Relaxed structures: Fddd BaAu2P4(001) on Fm-3m LuN(100)

3 cells of BaAu2P4(001) on 8 of LuN(100), with [100] along [011]; the film is strained by +2.3% and +0.0% in the plane and −1.3% along its normal. The learned potential PET-MAD placed the film on the substrate, for up to three pairs of terminations. DFT then relaxed up to 6 Å on each side of the interface, with the rest of the substrate held and the rest of the film rigid, and the same atoms of each slab alone.

The interface (30 Au, 15 Ba, 80 Lu, 80 N and 60 P atoms), relaxed in r2SCAN+rVV10:
265
Lattice="-6.6692 0 0 -3.3346 -13.3384 0 0 0 64" pbc="T T F"
Lu -8.335 -11.671 7.669
Lu -5.001 -11.671 7.669
N -6.668 -10.003 7.669
N -3.334 -10.003 7.669
Lu -8.335 -8.336 7.669
Lu -5.001 -8.336 7.669
N -6.668 -6.669 7.669
N -3.334 -6.669 7.669
Lu -5.001 -5.002 7.669
Lu -1.666 -5.002 7.669
N -6.668 -3.334 7.669
N -3.334 -3.334 7.669
Lu -5.001 -1.667 7.669
Lu -1.666 -1.667 7.669
N -6.668 0.001 7.669
N -3.334 0.001 7.669
N -8.337 -11.669 9.95
N -5.002 -11.669 9.95
Lu -6.668 -10.005 9.969
Lu -3.333 -10.005 9.969
N -8.337 -8.334 9.95
N -5.002 -8.334 9.95
Lu -6.668 -6.67 9.969
Lu -3.333 -6.67 9.969
N -5.002 -5 9.95
N -1.667 -5 9.95
Lu -6.668 -3.336 9.969
Lu -3.333 -3.336 9.969
N -5.002 -1.665 9.95
N -1.667 -1.665 9.95
Lu -6.668 -0.001 9.969
Lu -3.333 -0.001 9.969
Lu -8.336 -11.671 12.31
Lu -5.002 -11.671 12.31
N -6.669 -10.004 12.31
N -3.335 -10.004 12.31
Lu -8.336 -8.336 12.31
Lu -5.002 -8.336 12.31
N -6.669 -6.669 12.31
N -3.335 -6.669 12.31
Lu -5.002 -5.002 12.31
Lu -1.667 -5.002 12.31
N -6.669 -3.335 12.31
N -3.335 -3.335 12.31
Lu -5.002 -1.667 12.31
Lu -1.667 -1.667 12.31
N -3.335 0 12.31
N 0 0 12.31
N -8.336 -11.671 14.668
N -5.002 -11.671 14.668
Lu -6.669 -10.004 14.668
Lu -3.335 -10.004 14.668
N -8.336 -8.336 14.668
N -5.002 -8.336 14.668
Lu -6.669 -6.669 14.668
Lu -3.335 -6.669 14.668
N -5.002 -5.002 14.668
N -1.667 -5.002 14.668
Lu -6.669 -3.335 14.668
Lu -3.335 -3.335 14.668
N -5.002 -1.667 14.668
N -1.667 -1.667 14.668
Lu -3.335 0 14.668
Lu 0 0 14.668
Lu -8.336 -11.671 17.026
Lu -5.002 -11.671 17.026
N -6.669 -10.004 17.026
N -3.335 -10.004 17.026
Lu -8.336 -8.336 17.026
Lu -5.002 -8.336 17.026
N -6.669 -6.669 17.026
N -3.335 -6.669 17.026
Lu -5.002 -5.002 17.026
Lu -1.667 -5.002 17.026
N -6.669 -3.335 17.026
N -3.335 -3.335 17.026
Lu -5.002 -1.667 17.026
Lu -1.667 -1.667 17.026
N -3.335 0 17.026
N 0 0 17.026
N -8.336 -11.671 19.384
N -5.002 -11.671 19.384
Lu -6.669 -10.004 19.384
Lu -3.335 -10.004 19.384
N -8.336 -8.336 19.384
N -5.002 -8.336 19.384
Lu -6.669 -6.669 19.384
Lu -3.335 -6.669 19.384
N -5.002 -5.002 19.384
N -1.667 -5.002 19.384
Lu -6.669 -3.335 19.384
Lu -3.335 -3.335 19.384
N -5.002 -1.667 19.384
N -1.667 -1.667 19.384
Lu -3.335 0 19.384
Lu 0 0 19.384
Lu -8.336 -11.671 21.742
Lu -5.002 -11.671 21.742
N -6.669 -10.004 21.742
N -3.335 -10.004 21.742
Lu -8.336 -8.336 21.742
Lu -5.002 -8.336 21.742
N -6.669 -6.669 21.742
N -3.335 -6.669 21.742
Lu -5.002 -5.002 21.742
Lu -1.667 -5.002 21.742
N -6.669 -3.335 21.742
N -3.335 -3.335 21.742
Lu -5.002 -1.667 21.742
Lu -1.667 -1.667 21.742
N -3.335 0 21.742
N 0 0 21.742
N -8.336 -11.671 24.1
N -5.002 -11.671 24.1
Lu -6.669 -10.004 24.1
Lu -3.335 -10.004 24.1
N -8.336 -8.336 24.1
N -5.002 -8.336 24.1
Lu -6.669 -6.669 24.1
Lu -3.335 -6.669 24.1
N -5.002 -5.002 24.1
N -1.667 -5.002 24.1
Lu -6.669 -3.335 24.1
Lu -3.335 -3.335 24.1
N -5.002 -1.667 24.1
N -1.667 -1.667 24.1
Lu -3.335 0 24.1
Lu 0 0 24.1
Lu -8.32 -11.688 26.429
Lu -5.011 -11.658 26.433
Lu -1.649 -5.001 26.419
Lu -5.013 -1.666 26.448
N -6.646 -9.986 26.459
N -3.351 -9.985 26.467
Lu -8.329 -8.352 26.461
Lu -5.004 -8.34 26.453
N -6.661 -6.674 26.481
N -3.341 -6.684 26.483
Lu -5.024 -5.005 26.458
N -6.672 -3.339 26.469
N -3.34 -3.337 26.453
Lu -1.658 -1.661 26.459
N -6.653 -0.012 26.46
N -3.348 -0.011 26.454
N -5.004 -11.72 28.643
N -8.331 -11.595 28.622
N -8.336 -8.35 28.743
N -1.686 -5.023 28.678
Lu -3.318 -3.425 28.681
N -4.981 -1.664 28.737
N -1.636 -1.637 28.722
Lu -6.629 -13.289 28.82
Lu -3.367 -13.284 28.774
Lu -6.703 -10.06 28.845
Lu -3.275 -10.068 28.762
N -5.026 -8.299 28.82
Lu -6.722 -6.622 28.798
Lu -3.268 -6.642 28.78
N -4.995 -4.99 28.751
Lu -6.741 -3.376 28.918
P -4.967 -1.752 30.489
P -4.842 -8.215 30.564
Au -2.727 -2.403 31.18
Au -3.455 -11.69 31.344
P -8.226 -13.138 31.445
P -5.303 -10.107 31.536
Au -6.536 -7.004 31.718
P -7.531 -3.546 31.989
P -1.523 -5.543 32.607
Ba -4.741 -4.338 32.728
Ba -2.485 -9.03 32.962
Ba -2.208 -0.017 33.272
P -9.241 -12.426 34.793
P -5.146 -10.058 34.821
P -5.963 -8.014 34.766
P -5.075 -1.138 34.782
P -1.96 -5.527 34.865
P -2.524 -3.422 34.856
Au -7.062 -2.404 34.922
Au -7.242 -11.174 35.005
Au -3.966 -6.774 34.998
Au -8.852 -8.995 36.627
Au -5.517 -4.549 36.627
Au -2.183 -0.103 36.627
P -3.476 -12.262 36.828
P -4.216 -10.186 36.828
P -6.811 -7.816 36.828
P -7.551 -5.74 36.828
P -3.476 -3.37 36.828
P -4.216 -1.293 36.828
Ba -7.182 -11.221 38.521
Ba -3.847 -6.775 38.521
Ba -7.182 -2.329 38.521
P -4.223 -12.253 40.205
P -3.46 -10.193 40.209
P -7.558 -7.807 40.205
P -6.795 -5.747 40.209
P -4.223 -3.361 40.205
P -3.46 -1.301 40.209
Au -5.508 -9 40.402
Au -2.174 -4.554 40.402
Au -5.508 -0.108 40.402
Au -7.176 -11.225 42.031
Au -3.841 -6.779 42.031
Au -7.176 -2.333 42.031
P -5.127 -12.416 42.224
P -2.553 -10.03 42.225
P -8.462 -7.97 42.224
P -5.887 -5.584 42.225
P -5.127 -3.524 42.224
P -2.553 -1.138 42.225
Ba -5.513 -9.001 43.915
Ba -2.179 -4.555 43.915
Ba -5.513 -0.109 43.915
P -5.878 -12.408 45.605
P -8.478 -10.041 45.602
P -2.543 -7.962 45.605
P -5.143 -5.595 45.602
P -5.878 -3.516 45.605
P -1.808 -1.149 45.602
Au -3.847 -11.219 45.806
Au -7.182 -6.773 45.806
Au -3.847 -2.327 45.806
Au -5.517 -8.995 47.413
Au -2.183 -4.549 47.413
Au -5.517 -0.103 47.413
P -6.811 -12.262 47.613
P -7.551 -10.186 47.613
P -3.476 -7.816 47.613
P -4.216 -5.74 47.613
P -6.811 -3.37 47.613
P -0.881 -1.293 47.613
Ba -3.847 -11.221 49.306
Ba -7.182 -6.775 49.306
Ba -3.847 -2.329 49.306
P -7.558 -12.253 50.991
P -6.795 -10.193 50.995
P -4.223 -7.807 50.991
P -3.46 -5.747 50.995
P -0.888 -3.361 50.991
P -6.795 -1.301 50.995
Au -8.843 -9 51.187
Au -5.508 -4.554 51.187
Au -2.174 -0.108 51.187
Au -3.846 -11.232 52.782
Au -7.181 -6.786 52.782
Au -3.846 -2.34 52.782
P -8.528 -12.449 52.997
P -5.871 -10.082 52.978
P -5.193 -8.003 52.997
P -2.537 -5.636 52.978
P -1.859 -3.557 52.997
P -5.871 -1.189 52.978
Ba -8.566 -9.21 54.69
Ba -5.231 -4.764 54.69
Ba -1.897 -0.318 54.69
P -8.484 -12.537 55.753
P -5.149 -8.091 55.753
P -1.815 -3.644 55.753
Au -6.586 -11.214 56.271
Au -3.251 -6.768 56.271
Au -6.586 -2.321 56.271
P -4.614 -9.973 56.434
P -7.949 -5.527 56.434
P -4.614 -1.081 56.434

The strained slab of Fddd BaAu2P4(001) alone (30 Au, 15 Ba and 60 P atoms), relaxed in r2SCAN+rVV10:
105
Lattice="-6.6692 0 0 -3.3346 -13.3384 0 0 0 40.32" pbc="T T F"
P -4.875 -1.194 7.046
Au -2.906 -2.328 7.697
P -4.555 -8.27 8.068
P -8.134 -12.882 8.263
Au -3.373 -11.551 8.397
P -0.957 -3.397 8.556
Au -6.291 -6.823 8.659
P -5.16 -10.066 8.975
P -1.437 -5.387 9.207
Ba -4.755 -4.134 9.512
Ba -8.557 -8.918 9.706
Ba -2.142 -0.21 9.927
P -9.213 -12.459 11.536
P -5.198 -10.04 11.535
P -5.908 -7.962 11.537
P -1.873 -5.527 11.535
P -5.05 -1.158 11.527
P -2.474 -3.431 11.602
Au -3.873 -6.773 11.682
Au -7.031 -2.411 11.711
Au -7.207 -11.251 11.75
Au -8.826 -9.017 13.355
Au -5.492 -4.571 13.355
Au -2.157 -0.125 13.355
P -3.451 -12.284 13.555
P -4.19 -10.208 13.556
P -6.785 -7.838 13.555
P -7.525 -5.762 13.556
P -3.451 -3.392 13.555
P -4.19 -1.315 13.556
Ba -7.156 -11.243 15.248
Ba -3.821 -6.797 15.248
Ba -7.156 -2.351 15.248
P -4.197 -12.276 16.933
P -3.434 -10.215 16.937
P -7.532 -7.83 16.933
P -6.769 -5.769 16.937
P -4.197 -3.383 16.933
P -3.434 -1.323 16.937
Au -5.483 -9.023 17.13
Au -2.148 -4.576 17.13
Au -5.483 -0.13 17.13
Au -7.15 -11.247 18.759
Au -3.815 -6.801 18.759
Au -7.15 -2.355 18.759
P -5.101 -12.438 18.951
P -2.527 -10.053 18.953
P -8.436 -7.992 18.951
P -5.862 -5.606 18.953
P -5.101 -3.546 18.951
P -2.527 -1.16 18.953
Ba -5.488 -9.023 20.643
Ba -2.153 -4.577 20.643
Ba -5.488 -0.131 20.643
P -5.852 -12.43 22.332
P -8.452 -10.064 22.33
P -2.518 -7.984 22.332
P -5.117 -5.617 22.33
P -5.852 -3.538 22.332
P -1.783 -1.171 22.33
Au -3.822 -11.242 22.534
Au -7.156 -6.795 22.534
Au -3.822 -2.349 22.534
Au -5.492 -9.017 24.141
Au -2.157 -4.571 24.141
Au -5.492 -0.125 24.141
P -6.785 -12.284 24.341
P -7.525 -10.208 24.341
P -3.451 -7.838 24.341
P -4.19 -5.762 24.341
P -6.785 -3.392 24.341
P -0.856 -1.315 24.341
Ba -3.822 -11.243 26.034
Ba -7.156 -6.797 26.034
Ba -3.822 -2.351 26.034
P -7.532 -12.276 27.719
P -6.769 -10.215 27.722
P -4.197 -7.83 27.719
P -3.434 -5.769 27.722
P -0.863 -3.383 27.719
P -6.769 -1.323 27.722
Au -8.817 -9.023 27.915
Au -5.483 -4.576 27.915
Au -2.148 -0.13 27.915
Au -3.821 -11.255 29.51
Au -7.155 -6.808 29.51
Au -3.821 -2.362 29.51
P -8.502 -12.472 29.725
P -5.846 -10.104 29.706
P -5.168 -8.025 29.725
P -2.511 -5.658 29.706
P -1.833 -3.579 29.725
P -5.846 -1.212 29.706
Ba -8.54 -9.233 31.418
Ba -5.206 -4.787 31.418
Ba -1.871 -0.34 31.418
P -8.458 -12.559 32.481
P -5.123 -8.113 32.481
P -1.789 -3.667 32.481
Au -6.56 -11.236 32.999
Au -3.226 -6.79 32.999
Au -6.56 -2.344 32.999
P -4.589 -9.996 33.161
P -7.923 -5.549 33.161
P -4.589 -1.103 33.161
